Relaxed structures from a DFT study of these cases:
- tris(acetylacetonato)ruthenium adsorbed on a full inhibitor layer of bis(dimethylamino)dimethylsilane (bound by SiMe2(NMe2)2 + H* → SiC4H12N* + C2H7N; 2.1 per nm²) on amorphous SiO2 with 4.1 OH per nm²
- the reaction O-H* + Ru(acac)3 → O-Ru(acac)2* + Hacac (Ru(acac)3 = tris(acetylacetonato)ruthenium) at a full inhibitor layer of bis(dimethylamino)dimethylsilane (bound by SiMe2(NMe2)2 + H* → SiC4H12N* + C2H7N; 2.1 per nm²) on amorphous SiO2 with 4.1 OH per nm²
- the reaction O-[C4H12NSi]* + Ru(acac)3 → O-Ru(acac)2* + [C4H12NSi]acac (Ru(acac)3 = tris(acetylacetonato)ruthenium) at a full inhibitor layer of bis(dimethylamino)dimethylsilane (bound by SiMe2(NMe2)2 + H* → SiC4H12N* + C2H7N; 2.1 per nm²) on amorphous SiO2 with 4.1 OH per nm²
- tris(acetylacetonato)ruthenium adsorbed on a full inhibitor layer of bis(dimethylamino)dimethylsilane (bound by SiMe2(NMe2)2 + H* → SiC4H12N* + C2H7N; 2.1 per nm²), less one molecule per cell, on amorphous SiO2 with 4.1 OH per nm²
- the reaction O-H* + Ru(acac)3 → O-Ru(acac)2* + Hacac (Ru(acac)3 = tris(acetylacetonato)ruthenium) at a full inhibitor layer of bis(dimethylamino)dimethylsilane (bound by SiMe2(NMe2)2 + H* → SiC4H12N* + C2H7N; 2.1 per nm²), less one molecule per cell, on amorphous SiO2 with 4.1 OH per nm²
- the reaction O-[C4H12NSi]* + Ru(acac)3 → O-Ru(acac)2* + [C4H12NSi]acac (Ru(acac)3 = tris(acetylacetonato)ruthenium) at a full inhibitor layer of bis(dimethylamino)dimethylsilane (bound by SiMe2(NMe2)2 + H* → SiC4H12N* + C2H7N; 2.1 per nm²), less one molecule per cell, on amorphous SiO2 with 4.1 OH per nm²

They can include metastable forms and reference structures, such as a clean host or a free molecule. Learned potentials proposed many of the starting structures, and made any amorphous part.

A slab (C27H66N3O66RuSi32, net moment 1 μB), relaxed in r2SCAN+rVV10 with the first 34 atoms held:
195
Lattice="12.0481 0 0 -0.1842 12.0409 0 0 0 32.5" pbc="T T F"
H 6.495 8.504 6
H 1.397 2.37 6.221
H 5.891 4.253 6.189
H 11.44 11.547 6.236
O 0.269 11.591 6.618
O 0.771 2.226 6.933
O 8.161 3.645 7.092
H 10.633 4.226 7.212
Si 6.606 3.958 7.436
Si 6.571 8.685 7.449
Si 0.771 0.764 7.654
O 7.192 10.182 7.744
H 2.94 4.14 7.884
Si 9.444 3.98 8.027
O 5.941 2.668 8.148
O 7.549 7.546 8.092
O 5.076 8.57 8.086
O 2.237 0.405 8.21
O 6.488 5.182 8.481
O 9.145 0.083 8.704
O 11.695 0.874 8.784
O 9.067 5.368 8.81
O 3.884 10.753 8.875
O 9.703 2.679 8.951
Si 7.654 6.183 8.968
Si 7.948 10.878 9.001
Si 3.326 0.06 9.347
Si 10.2 1.178 9.301
Si 4.285 9.267 9.312
O 8.806 9.659 9.647
O 2.968 8.441 9.835
O 6.863 11.426 10.101
O 5.329 9.28 10.562
O 2.308 11.819 10.685
Si 3.007 4.291 9.343
O 2.998 5.887 9.489
O 4.479 1.161 9.666
Si 5.38 2.512 9.682
O 4.381 3.736 9.995
O 1.789 3.603 10.179
O 7.341 6.472 10.522
Si 2.843 7.027 10.594
O 6.555 2.625 10.83
O 10.355 1.058 10.907
Si 9.224 9.501 11.198
O 1.412 6.775 11.333
O 10.713 10.062 11.356
O 4.141 7.046 11.581
O 11.776 3.163 11.699
Si 1.344 3.3 11.713
O 9.071 7.992 11.721
Si 7.095 11.476 11.704
O 9.102 3.096 11.903
Si 7.722 7.117 11.949
Si 4.992 8.401 11.915
O 7.975 0.833 12.039
Si 10.506 2.22 12.026
Si 2.042 0.313 12.135
Si 7.607 2.394 12.064
O 8.171 10.343 12.098
O 2.077 1.942 12.238
O 0.323 11.922 12.334
O 6.446 7.984 12.489
O 1.736 4.565 12.679
Si 11.47 10.632 12.661
O 5.841 11.339 12.708
Si 1.191 6.1 12.805
O 4.011 9.265 12.857
H 5.571 5.421 12.972
O 8.079 6.014 13.037
O 0.429 9.424 13.056
O 2.77 11.633 13.256
H 9.256 3.935 13.414
O 10.743 1.659 13.528
O 11.761 6.041 13.49
O 7.137 2.749 13.564
O 10.333 11.118 13.721
H 4.013 5.329 13.775
O 1.95 7.191 13.76
H 5.136 3.974 13.858
C 5.066 5.06 13.866
Si 3.398 10.298 13.941
Si 1.161 8.561 14.215
H 7.878 10.233 14.238
O 9.419 4.277 14.31
Si 5.936 11.348 14.369
Si 10.192 0.482 14.536
Si 8.605 5.669 14.538
O 8.668 0.899 14.802
O 2.285 9.526 14.831
O 7.136 10.371 14.836
O 6.139 0.802 14.925
H 5.923 8.21 14.888
O 4.56 10.733 14.947
Si 7.357 1.886 14.99
Si 11.355 6.605 14.995
O 9.749 6.704 15.07
H 0.781 1.95 15.158
O -0.047 8.094 15.167
H 10.613 3.446 15.255
H 0.963 3.686 15.4
Si 5.717 5.79 15.445
H 4.292 7.793 15.445
O 7.375 5.674 15.546
H 10.098 9.44 15.492
C 5.359 7.604 15.594
H 4.238 3.28 15.676
H 1.252 11.793 15.818
O 10.948 0.274 15.944
C 0.861 2.732 15.917
H 2.951 4.46 16.028
O 10.552 3.057 16.149
O 0 5.742 16.183
O 7.267 2.796 16.269
C 3.882 4.007 16.408
H 1.75 2.546 16.511
C 9.915 9.687 16.531
H 5.617 7.972 16.589
H 8.846 9.898 16.643
C 11.676 2.732 16.74
N 4.889 4.993 16.716
H 2.332 7.651 16.873
H 2.39 10.939 16.871
C 1.535 11.623 16.856
H 10.146 8.798 17.125
H 6.569 10.022 17.07
Si 10.806 11.183 17.173
H 2.063 0.538 17.277
H 3.64 3.447 17.313
H 1.032 8.735 17.385
H 9.99 5.118 17.534
C 1.551 7.806 17.623
N 0.428 11.084 17.617
Si 0.408 6.341 17.697
O 7.181 0.414 17.829
C 4.636 5.664 17.969
H 3.673 6.193 17.977
H 8.907 6.411 18.019
C 11.621 2.421 18.072
C 6.227 10.255 18.078
O 9.307 2.379 18.187
H 1.876 4.354 18.177
H 5.413 6.396 18.173
C 6.022 11.731 18.223
Ru 7.306 2.373 18.26
C 9.831 5.89 18.287
H 5.318 9.694 18.292
N 10.947 6.813 18.363
H 0.494 2.229 18.601
O 5.375 2.509 18.596
H 2.063 7.923 18.582
H 8.913 11.943 18.59
C 1.237 5.033 18.737
C 5.017 0.166 18.797
C 10.396 2.429 18.8
O 7.357 4.334 18.779
H 4.633 4.94 18.794
H 7.019 9.94 18.766
C 9.891 11.501 18.768
C 4.672 1.502 18.969
H 2.7 2.34 18.953
C 0.805 10.929 19.005
H 1.726 10.338 19.085
H 4.113 11.467 19.12
H 9.668 5.385 19.25
H 9.722 10.517 19.217
H 0.499 4.446 19.28
H 7.178 6.758 19.258
H 10.619 0.059 19.493
H 1.872 5.544 19.467
C 10.856 7.681 19.511
H 9.939 8.284 19.469
H 11.705 8.365 19.544
H 0.992 11.901 19.489
H 0.033 10.422 19.579
C 3.394 1.877 19.659
C 7.138 4.728 19.964
H 2.909 1.015 20.111
O 7.374 1.767 20.165
C 7.088 6.216 20.194
C 10.424 2.508 20.301
H 3.611 2.628 20.422
H 10.831 7.119 20.46
H 9.973 3.455 20.614
H 9.816 1.71 20.727
H 11.441 2.454 20.688
H 6.151 6.488 20.684
H 7.904 6.519 20.856
C 6.983 3.912 21.105
C 7.129 2.533 21.163
H 6.795 4.426 22.039
H 6.254 1.061 22.427
C 7.043 1.814 22.478
H 7.978 1.279 22.662
H 6.848 2.492 23.306

A slab (C22H58N3O64RuSi32, net moment 1 μB), relaxed in r2SCAN+rVV10 with the first 34 atoms held:
180
Lattice="12.0481 0 0 -0.1842 12.0409 0 0 0 32.5" pbc="T T F"
H 6.495 8.504 6
H 1.397 2.37 6.221
H 5.891 4.253 6.189
H 11.44 11.547 6.236
O 0.269 11.591 6.618
O 0.771 2.226 6.933
O 8.161 3.645 7.092
H 10.633 4.226 7.212
Si 6.606 3.958 7.436
Si 6.571 8.685 7.449
Si 0.771 0.764 7.654
O 7.192 10.182 7.744
H 2.94 4.14 7.884
Si 9.444 3.98 8.027
O 5.941 2.668 8.148
O 7.549 7.546 8.092
O 5.076 8.57 8.086
O 2.237 0.405 8.21
O 6.488 5.182 8.481
O 9.145 0.083 8.704
O 11.695 0.874 8.784
O 9.067 5.368 8.81
O 3.884 10.753 8.875
O 9.703 2.679 8.951
Si 7.654 6.183 8.968
Si 7.948 10.878 9.001
Si 3.326 0.06 9.347
Si 10.2 1.178 9.301
Si 4.285 9.267 9.312
O 8.806 9.659 9.647
O 2.968 8.441 9.835
O 6.863 11.426 10.101
O 5.329 9.28 10.562
O 2.308 11.819 10.685
Si 3.013 4.301 9.336
O 2.988 5.895 9.487
O 4.473 1.168 9.665
Si 5.373 2.519 9.681
O 4.388 3.754 9.987
O 1.805 3.601 10.166
O 7.317 6.47 10.515
Si 2.828 7.032 10.595
O 10.323 1.065 10.9
O 6.523 2.632 10.853
Si 9.194 9.486 11.213
O 1.389 6.804 11.317
O 10.673 10.048 11.434
O 11.733 3.217 11.552
O 4.12 7.045 11.588
Si 1.299 3.313 11.679
O 9.026 7.977 11.739
Si 7.088 11.484 11.704
Si 10.469 2.298 11.936
O 9.059 3.145 11.859
Si 4.978 8.398 11.917
O 7.956 0.847 12.043
Si 7.691 7.077 11.958
Si 2.015 0.312 12.13
Si 7.598 2.412 12.064
O 8.158 10.35 12.109
O 2.007 1.946 12.228
O 0.304 11.894 12.3
O 6.417 7.948 12.509
O 1.63 4.581 12.663
Si 11.466 10.623 12.714
O 5.83 11.334 12.705
Si 1.098 6.123 12.773
H 5.446 5.369 12.892
O 3.988 9.267 12.851
O 8.034 5.918 13.001
O 0.395 9.402 13.118
O 2.729 11.621 13.263
O 10.74 1.768 13.425
O 11.628 6.147 13.366
O 7.172 2.726 13.599
H 9.351 3.823 13.724
H 5.13 3.855 13.721
H 3.896 5.116 13.671
C 4.967 4.93 13.765
O 1.871 7.157 13.779
O 10.423 11.17 13.845
Si 3.354 10.28 13.945
Si 1.11 8.527 14.276
H 7.913 10.255 14.302
Si 5.928 11.294 14.36
Si 10.314 0.622 14.484
Si 8.501 5.65 14.543
O 9.345 4.263 14.581
O 8.751 0.846 14.784
O 7.102 10.282 14.822
O 6.2 0.741 14.94
Si 11.199 6.601 14.904
O 2.267 9.488 14.858
O 4.537 10.717 14.938
Si 7.432 1.802 14.962
O 9.595 6.796 14.979
H 4.074 7.59 15.124
H 5.77 8.11 15.076
O -0.101 8.034 15.229
H 3.865 3.3 15.392
Si 5.555 5.656 15.368
O 7.221 5.676 15.496
C 5.062 7.437 15.561
O 11.174 0.785 15.826
H 1.676 1.228 15.925
O 11.759 5.559 15.994
H 3.049 0.159 16.255
O 7.419 2.608 16.331
H 10.592 9.636 16.301
C 4.173 3.447 16.426
N 4.807 4.737 16.606
H 2.761 5.997 16.618
H 4.993 7.733 16.609
C 2.103 0.537 16.655
H 4.824 2.611 16.708
H 2.033 7.588 16.892
H 6.867 9.571 16.935
N 1 11.48 16.907
H 3.267 3.398 17.047
H 9.289 10.615 17.006
C 10.337 10.321 17.109
Si 11.377 11.853 17.105
C 2.11 6.572 17.282
H 2.532 10.115 17.325
H 0.977 3.352 17.482
Si 0.451 5.776 17.456
H 2.343 1.111 17.564
C 1.576 10.447 17.745
O 7.411 12.017 17.676
H 9.731 5.888 17.754
H 0.911 9.582 17.785
C 5.021 5.062 17.997
C 6.65 9.812 17.975
Ru 7.753 1.891 18.148
H 5.399 6.083 18.099
H 10.431 9.772 18.05
C 6.464 11.287 18.137
C 0.534 4.066 18.18
H 2.625 6.631 18.244
H 5.775 9.259 18.311
H 11.569 3.72 18.399
N 11.503 6.83 18.396
H 10.386 1.496 18.517
H 5.734 4.384 18.466
C 11.24 0.82 18.646
H 4.076 4.997 18.558
C 10.119 6.463 18.597
H 7.519 9.506 18.565
H 9.496 7.362 18.701
O 7.994 3.784 18.801
H 1.765 10.783 18.782
C 5.32 11.771 18.789
H 0.048 1.445 18.907
O 5.985 2.068 18.904
C 5.224 1.052 19.118
H 1.107 4.043 19.111
H 4.575 11.039 19.068
H 3.464 2.239 19.296
H 7.593 6.134 19.391
H 1.024 7.826 19.376
H 11.005 0.178 19.499
H 9.988 5.857 19.507
C -0.02 7.553 19.533
H 11.464 8.482 19.694
C 3.958 1.423 19.828
H 3.278 0.579 19.908
O 8.275 1.187 19.947
C 7.827 4.104 20.021
C 7.497 5.543 20.297
H -0.086 6.972 20.469
H 6.459 5.597 20.638
H 4.203 1.79 20.828
C 8.2 1.863 21.034
C 7.922 3.223 21.112
H 8.126 5.956 21.086
H 7.841 3.659 22.099
H 7.822 0.185 22.289
H 9.499 0.704 22.251
C 8.468 1.065 22.274
H 8.317 1.649 23.179

A slab (C12H45N3O60Si32), relaxed in r2SCAN+rVV10 with the first 34 atoms held:
152
Lattice="12.0481 0 0 -0.1842 12.0409 0 0 0 27.5" pbc="T T F"
H 6.495 8.504 6
H 1.397 2.37 6.221
H 5.891 4.253 6.189
H 11.44 11.547 6.235
O 0.269 11.591 6.618
O 0.771 2.226 6.933
O 8.161 3.645 7.092
H 10.633 4.226 7.212
Si 6.606 3.958 7.436
Si 6.571 8.685 7.449
Si 0.771 0.764 7.654
O 7.192 10.182 7.743
H 2.94 4.14 7.884
Si 9.444 3.98 8.027
O 5.941 2.668 8.148
O 7.549 7.546 8.092
O 5.076 8.57 8.086
O 2.237 0.405 8.21
O 6.488 5.182 8.481
O 9.145 0.083 8.704
O 11.695 0.874 8.784
O 9.067 5.368 8.81
O 3.884 10.753 8.875
O 9.703 2.679 8.951
Si 7.654 6.183 8.968
Si 7.948 10.878 9
Si 3.326 0.06 9.347
Si 10.2 1.178 9.301
Si 4.285 9.267 9.312
O 8.806 9.659 9.647
O 2.968 8.441 9.835
O 6.863 11.426 10.101
O 5.329 9.28 10.562
O 2.308 11.819 10.685
Si 3.014 4.308 9.339
O 2.996 5.9 9.51
O 4.47 1.166 9.663
Si 5.368 2.515 9.669
O 4.386 3.749 9.989
O 1.803 3.614 10.168
O 7.302 6.464 10.517
Si 2.831 7.039 10.615
O 6.539 2.615 10.804
O 10.371 1.106 10.898
Si 9.201 9.466 11.207
O 1.402 6.807 11.361
O 10.693 10.006 11.406
O 11.75 3.288 11.594
O 4.116 7.059 11.622
Si 1.316 3.342 11.69
O 9.014 7.957 11.731
Si 7.121 11.49 11.704
O 9.066 3.173 11.775
Si 10.476 2.356 11.936
Si 4.976 8.419 11.927
O 8.008 0.85 12.014
Si 7.638 2.42 11.987
Si 7.666 7.076 11.96
Si 2.016 0.328 12.123
O 8.173 10.339 12.104
O 2.005 1.958 12.224
O 0.313 11.891 12.304
O 6.413 7.972 12.519
O 1.726 4.592 12.677
Si 11.471 10.611 12.682
O 5.887 11.358 12.742
Si 1.179 6.127 12.834
O 4.006 9.308 12.866
O 7.955 5.927 13.038
O 0.432 9.41 13.089
O 2.756 11.674 13.262
O 10.752 1.778 13.407
O 7.142 2.713 13.5
O 11.749 6.091 13.513
O 1.951 7.208 13.796
O 10.382 11.157 13.769
Si 3.384 10.339 13.951
H 5.194 4.628 14.051
Si 1.17 8.577 14.265
H 7.901 10.156 14.336
Si 10.364 0.604 14.447
Si 5.976 11.303 14.396
H 4.569 3.084 14.64
Si 8.514 5.85 14.564
H 4.496 7.064 14.661
O 8.827 0.932 14.845
O 9.257 4.439 14.821
O 9.64 7.017 14.752
Si 7.473 1.83 14.853
C 4.63 4.155 14.857
H 3.611 4.56 14.861
Si 11.217 6.718 14.949
O 2.282 9.574 14.87
O 7.127 10.289 14.894
O 4.559 10.775 14.95
O 6.275 0.755 14.987
H 1.321 2.732 14.993
O -0.024 8.118 15.243
H 8.797 3.882 15.477
H 11.923 3.521 15.632
O 7.321 6.094 15.605
O 11.313 0.601 15.725
C 4.769 7.288 15.693
H 5.264 8.263 15.709
C 0.759 2.945 15.909
H 2.352 0.219 15.988
O 7.493 2.843 16.106
H 6.678 3.472 16.133
N 5.301 4.368 16.15
O 11.519 5.804 16.235
H 3.843 7.37 16.265
Si 5.897 6.011 16.401
H 1.382 3.585 16.538
Si 0.322 1.349 16.748
C 1.849 0.312 16.954
H 4.489 2.625 16.986
C 4.568 3.691 17.222
H 9.795 2.246 17.347
H 3.55 4.083 17.342
H 1.873 7.466 17.334
H 9.011 8.326 17.272
H 11.08 9.705 17.287
H 1.447 11.346 17.315
H 2.565 0.772 17.638
H 2.099 5.781 17.801
Si 11.761 6.341 17.801
C 1.528 6.688 18.018
H 9.046 6.732 18.025
C 9.42 7.753 18.115
N 10.87 7.769 18.12
N 11.551 1.506 18.248
H 5.096 3.791 18.169
C 6.183 6.259 18.216
H 0.448 9.097 18.154
C 11.407 9.114 18.153
H 9.55 0.799 18.329
C 10.118 1.737 18.256
H 6.619 7.246 18.382
H 11.683 4.011 18.614
H 6.863 5.516 18.639
H 10.109 4.778 18.754
H 5.243 6.218 18.771
C 11.181 4.948 18.874
H 1.767 7 19.036
H 9.015 8.18 19.043
H 9.836 2.37 19.104
H 11.077 9.638 19.06
H 1.067 0.825 19.47
C -0.005 1.016 19.515
H 11.546 0.082 19.818
H 11.369 5.164 19.928
H 11.866 1.752 20.31

A slab (C27H66N3O66RuSi32, net moment 1 μB), relaxed in r2SCAN+rVV10 with the first 34 atoms held:
195
Lattice="12.0481 0 0 -0.1842 12.0409 0 0 0 32.5" pbc="T T F"
H 6.495 8.504 6
H 1.397 2.37 6.221
H 5.891 4.253 6.189
H 11.44 11.547 6.236
O 0.269 11.591 6.618
O 0.771 2.226 6.933
O 8.161 3.645 7.092
H 10.633 4.226 7.212
Si 6.606 3.958 7.436
Si 6.571 8.685 7.449
Si 0.771 0.764 7.654
O 7.192 10.182 7.744
H 2.94 4.14 7.884
Si 9.444 3.98 8.027
O 5.941 2.668 8.148
O 7.549 7.546 8.092
O 5.076 8.57 8.086
O 2.237 0.405 8.21
O 6.488 5.182 8.481
O 9.145 0.083 8.704
O 11.695 0.874 8.784
O 9.067 5.368 8.81
O 3.884 10.753 8.875
O 9.703 2.679 8.951
Si 7.654 6.183 8.968
Si 7.948 10.878 9.001
Si 3.326 0.06 9.347
Si 10.2 1.178 9.301
Si 4.285 9.267 9.312
O 8.806 9.659 9.647
O 2.968 8.441 9.835
O 6.863 11.426 10.101
O 5.329 9.28 10.562
O 2.308 11.819 10.685
Si 2.98 4.304 9.34
O 2.926 5.897 9.505
O 4.463 1.174 9.664
Si 5.348 2.531 9.652
O 4.361 3.76 9.983
O 1.783 3.593 10.177
O 7.377 6.44 10.543
Si 2.811 7.037 10.617
O 6.561 2.675 10.72
O 10.383 1.125 10.905
Si 9.205 9.526 11.222
O 1.4 6.797 11.41
O 10.662 10.127 11.498
O 4.136 7.031 11.576
Si 1.337 3.324 11.717
O 11.771 3.266 11.675
O 9.064 8.008 11.733
Si 7.108 11.522 11.696
O 9.076 3.196 11.78
O 7.982 0.898 11.943
Si 7.627 2.466 11.917
Si 5.012 8.375 11.902
Si 10.471 2.351 11.978
Si 7.752 7.085 11.976
Si 2.039 0.318 12.131
O 8.151 10.372 12.112
O 2.054 1.949 12.239
O 0.334 11.919 12.385
O 6.445 7.922 12.502
O 1.781 4.577 12.687
O 5.863 11.402 12.717
Si 11.425 10.696 12.808
Si 1.224 6.102 12.893
O 4.056 9.255 12.851
O 8.138 6.012 13.109
O 0.34 9.448 13.21
O 2.825 11.633 13.207
O 6.999 2.801 13.364
H 4.678 4.006 13.435
H 5.905 5.27 13.445
O 10.686 1.792 13.468
H 4.201 5.689 13.713
O 11.874 5.989 13.731
O 1.984 7.239 13.797
C 4.978 4.943 13.909
Si 3.432 10.301 13.909
O 10.374 11.268 13.926
Si 1.178 8.59 14.294
Si 5.937 11.39 14.368
H 8.014 10.537 14.536
Si 10.151 0.718 14.567
O 8.543 0.974 14.627
Si 8.649 5.83 14.646
Si 7.251 1.932 14.73
H 1.224 0.219 14.787
O 2.353 9.533 14.835
O 6.044 0.871 14.887
O 9.304 4.368 14.86
O 7.131 10.449 14.907
O 4.582 10.736 14.933
O 9.817 6.908 14.992
H 0.252 2.659 15.063
H 4.209 7.582 15.128
H 5.817 8.307 15.105
Si 11.398 6.653 15.178
H 3.582 3.363 15.373
N 5.162 4.738 15.353
O 0.072 8.111 15.358
H 8.799 3.823 15.489
O 7.45 6.109 15.68
C 5.122 7.725 15.711
H 3.657 1.133 15.844
H 6.475 3.641 15.782
H 3.098 5.002 15.815
C 1.075 11.948 15.829
C 3.902 4.256 15.913
O 10.696 0.942 16.03
O 7.228 2.983 15.955
H 1.318 3.668 16.041
H 0.236 11.273 15.996
H 1.996 11.403 15.995
C 0.54 2.909 16.084
Si 5.891 6.108 16.175
O 11.792 5.878 16.537
H 11.711 3.343 16.559
H 2.554 7.15 16.639
H 4.857 8.331 16.58
H 9.069 8.542 16.569
H 7.476 9.218 16.845
C 3.849 1.122 16.916
Si 1.141 1.379 16.932
H 4.015 3.996 16.964
H 4.709 1.778 17.091
H 4.157 0.097 17.17
C 8.383 8.869 17.348
H 1.605 8.414 17.406
C 1.985 7.401 17.536
O 9.763 10.771 17.479
N 2.694 1.568 17.665
O 8.101 0.555 17.806
Ru 10.075 0.689 17.928
H 2.128 4.177 17.866
H 8.765 5.17 17.919
Si 0.65 6.156 17.921
C 5.797 5.755 17.995
H 8.126 8.03 17.992
H 11 8.333 18.071
C 8.942 10.023 18.109
H 0.325 10.342 18.074
O 10.018 2.657 18.242
H 6.159 4.749 18.222
H 1.946 11.011 18.238
O 0.171 0.937 18.307
H 4.765 5.839 18.347
H 2.687 7.414 18.377
H 5.601 11.972 18.441
C 7.428 1.281 18.625
C 1.422 4.615 18.564
H 6.398 6.47 18.56
C 8.97 3.221 18.713
H 0.678 3.858 18.82
C 1.011 10.822 18.774
C 9.064 4.703 18.865
C 2.981 1.915 19.034
C 7.787 2.555 19.056
H 3.758 2.695 19.086
H 10.091 5.003 19.058
C 10.955 7.94 19.089
C 6.2 0.627 19.165
N 11.711 6.722 19.206
C 0.617 0.061 19.267
H 9.901 7.766 19.339
C 8.554 10.225 19.446
H 5.452 1.347 19.477
H 2.097 2.304 19.532
H 1.973 4.858 19.477
H 3.342 1.051 19.613
H 7.054 3.107 19.628
H 8.395 5.07 19.643
H 1.215 10.145 19.601
H 11.317 8.727 19.768
O 9.727 0.31 19.852
H 7.961 9.445 19.905
H 6.502 0.043 20.041
C 8.932 11.291 20.252
C 0.482 0.336 20.579
O 11.89 2.624 20.582
H 0.053 5.199 20.614
C 11.714 6.214 20.563
H 10.69 6.188 20.958
C -0.004 1.575 21.187
H 0.255 6.855 21.238
H 0.581 11.582 21.26
C 8.649 11.255 21.725
H 7.852 10.553 21.965
H 8.575 0.212 22.081
H 9.55 10.935 22.257
C 11.797 1.504 22.678
H 11.15 0.662 22.929
H 11.351 2.435 23.021
H 0.698 1.344 23.198

A slab (C18H47N2O64RuSi31, net moment 1 μB), relaxed in r2SCAN+rVV10 with the first 34 atoms held:
163
Lattice="12.0481 0 0 -0.1842 12.0409 0 0 0 32.5" pbc="T T F"
H 6.495 8.504 6
H 1.397 2.37 6.221
H 5.891 4.253 6.189
H 11.44 11.547 6.236
O 0.269 11.591 6.618
O 0.771 2.226 6.933
O 8.161 3.645 7.092
H 10.633 4.226 7.212
Si 6.606 3.958 7.436
Si 6.571 8.685 7.449
Si 0.771 0.764 7.654
O 7.192 10.182 7.744
H 2.94 4.14 7.884
Si 9.444 3.98 8.027
O 5.941 2.668 8.148
O 7.549 7.546 8.092
O 5.076 8.57 8.086
O 2.237 0.405 8.21
O 6.488 5.182 8.481
O 9.145 0.083 8.704
O 11.695 0.874 8.784
O 9.067 5.368 8.81
O 3.884 10.753 8.875
O 9.703 2.679 8.951
Si 7.654 6.183 8.968
Si 7.948 10.878 9.001
Si 3.326 0.06 9.347
Si 10.2 1.178 9.301
Si 4.285 9.267 9.312
O 8.806 9.659 9.647
O 2.968 8.441 9.835
O 6.863 11.426 10.101
O 5.329 9.28 10.562
O 2.308 11.819 10.685
Si 3.005 4.296 9.331
O 3.018 5.893 9.47
O 4.473 1.162 9.663
Si 5.36 2.517 9.658
O 4.37 3.739 9.993
O 1.789 3.605 10.154
O 7.304 6.469 10.515
Si 2.854 7.024 10.578
O 6.554 2.656 10.752
O 10.373 1.114 10.903
Si 9.178 9.489 11.227
O 1.416 6.785 11.297
O 10.643 10.061 11.514
O 11.76 3.27 11.626
O 4.13 7.04 11.597
Si 1.326 3.316 11.684
O 9.006 7.972 11.741
Si 7.097 11.503 11.706
O 9.067 3.177 11.785
Si 7.624 2.444 11.948
Si 4.978 8.404 11.921
O 7.974 0.875 11.966
Si 10.473 2.348 11.963
Si 7.669 7.076 11.959
Si 2.009 0.301 12.131
O 8.138 10.352 12.116
O 2.014 1.934 12.219
O 0.312 11.864 12.339
O 6.408 7.954 12.523
O 1.78 4.574 12.646
O 5.859 11.378 12.745
Si 1.216 6.105 12.761
Si 11.429 10.641 12.8
O 3.999 9.274 12.868
O 7.962 5.909 13.019
O 0.319 9.388 13.229
O 2.741 11.624 13.262
O 10.73 1.784 13.444
O 7.033 2.751 13.423
O 11.773 6.052 13.39
O 1.957 7.193 13.738
O 10.433 11.236 13.95
H 5.148 4.8 13.954
Si 3.36 10.292 13.956
Si 1.147 8.512 14.305
Si 5.912 11.344 14.398
Si 10.245 0.699 14.544
H 4.578 3.208 14.454
Si 8.565 5.718 14.51
O 8.627 0.879 14.64
O 9.281 4.275 14.629
C 4.6 4.265 14.732
H 3.566 4.63 14.741
H 7.977 10.512 14.661
Si 7.347 1.857 14.763
O 9.725 6.836 14.753
H 4.503 7.178 14.753
O 6.11 0.823 14.945
Si 11.297 6.527 14.889
O 2.273 9.511 14.883
O 7.073 10.368 14.958
O 4.53 10.737 14.956
O 0.032 7.911 15.313
H 9.022 3.775 15.418
H 5.77 8.23 15.391
O 7.44 5.949 15.626
C 5.06 7.443 15.656
O 10.842 0.994 15.993
O 7.448 2.83 16.043
H 6.701 3.511 16.047
N 5.254 4.434 16.035
O 11.633 5.462 16.039
H 2.697 6.034 16.08
H 1.509 3.083 16.213
H 9.62 8.473 16.246
Si 5.977 5.996 16.357
H 4.343 7.86 16.365
H 4.516 2.606 16.735
H 7.968 8.745 16.752
C 2.172 6.2 17.02
C 4.599 3.643 17.074
H 1.9 7.257 17.06
C 8.987 8.577 17.12
H 0.066 2.771 17.162
C 1.01 3.317 17.158
Si 0.66 5.129 17.24
O 10.013 10.668 17.223
H 3.592 3.998 17.304
H 5.667 0.618 17.393
H 8.995 7.66 17.708
O 8.265 0.298 17.764
Ru 10.19 0.546 17.797
H 2.878 6.019 17.836
C 9.395 9.778 17.894
H 1.639 2.945 17.969
H 5.195 3.65 17.987
H 11.458 7.466 18.027
C 6.257 6.124 18.189
C 6.052 0.548 18.413
C 7.465 1.041 18.439
H 6.732 7.078 18.426
O 10.119 2.403 18.525
H 6.916 5.324 18.534
H 5.846 11.534 18.692
N -0.062 5.564 18.755
H 5.323 6.069 18.752
C 11.719 6.977 18.967
H 5.412 1.123 19.079
C 7.817 2.198 19.131
C 9.064 2.829 19.12
H 9.799 4.82 19.26
C 9.091 9.857 19.266
H 0.534 7.513 19.393
O 10.058 0.008 19.714
H 7.026 2.694 19.677
H 10.876 7.111 19.659
H 8.649 8.977 19.716
H 0.434 3.839 19.842
C 9.239 4.109 19.874
C 0.423 4.922 19.963
C 9.399 10.919 20.104
H 8.289 4.529 20.196
H 1.433 5.258 20.254
H 9.85 3.908 20.758
H 11.807 5.157 20.801
C 9.211 10.808 21.587
H 8.757 9.862 21.871
H 8.591 11.635 21.938
H 10.18 10.902 22.082

A molecule (C9H19NO2Si), relaxed in r2SCAN+rVV10:
32
C9H19NO2Si
Si -0.715 1.001 -0.856
C -1.842 2.444 -0.497
H -2.849 2.229 -0.861
H -1.926 2.662 0.569
H -1.488 3.349 -0.996
C -0.705 0.665 -2.674
H -0.379 1.552 -3.222
H -1.724 0.437 -2.996
H -0.073 -0.178 -2.939
C 2.087 0.946 -0.846
N 0.836 1.308 -0.215
C 1.015 1.787 1.14
H 2.75 1.819 -0.912
H 2.614 0.166 -0.281
H 1.917 0.56 -1.849
H 0.057 2.039 1.596
H 1.642 2.689 1.163
H 1.497 1.03 1.773
C -2.136 -0.895 2.136
C -1.188 -1.017 0.988
O -1.523 -0.244 -0.038
C -0.131 -1.869 1.013
C 0.751 -2.175 -0.1
C 1.808 -3.222 0.175
O 0.664 -1.657 -1.207
H -3.147 -1.123 1.792
H -2.152 0.137 2.495
H -1.876 -1.56 2.956
H 0.014 -2.432 1.927
H 1.344 -4.161 0.486
H 2.452 -2.9 0.998
H 2.406 -3.386 -0.718
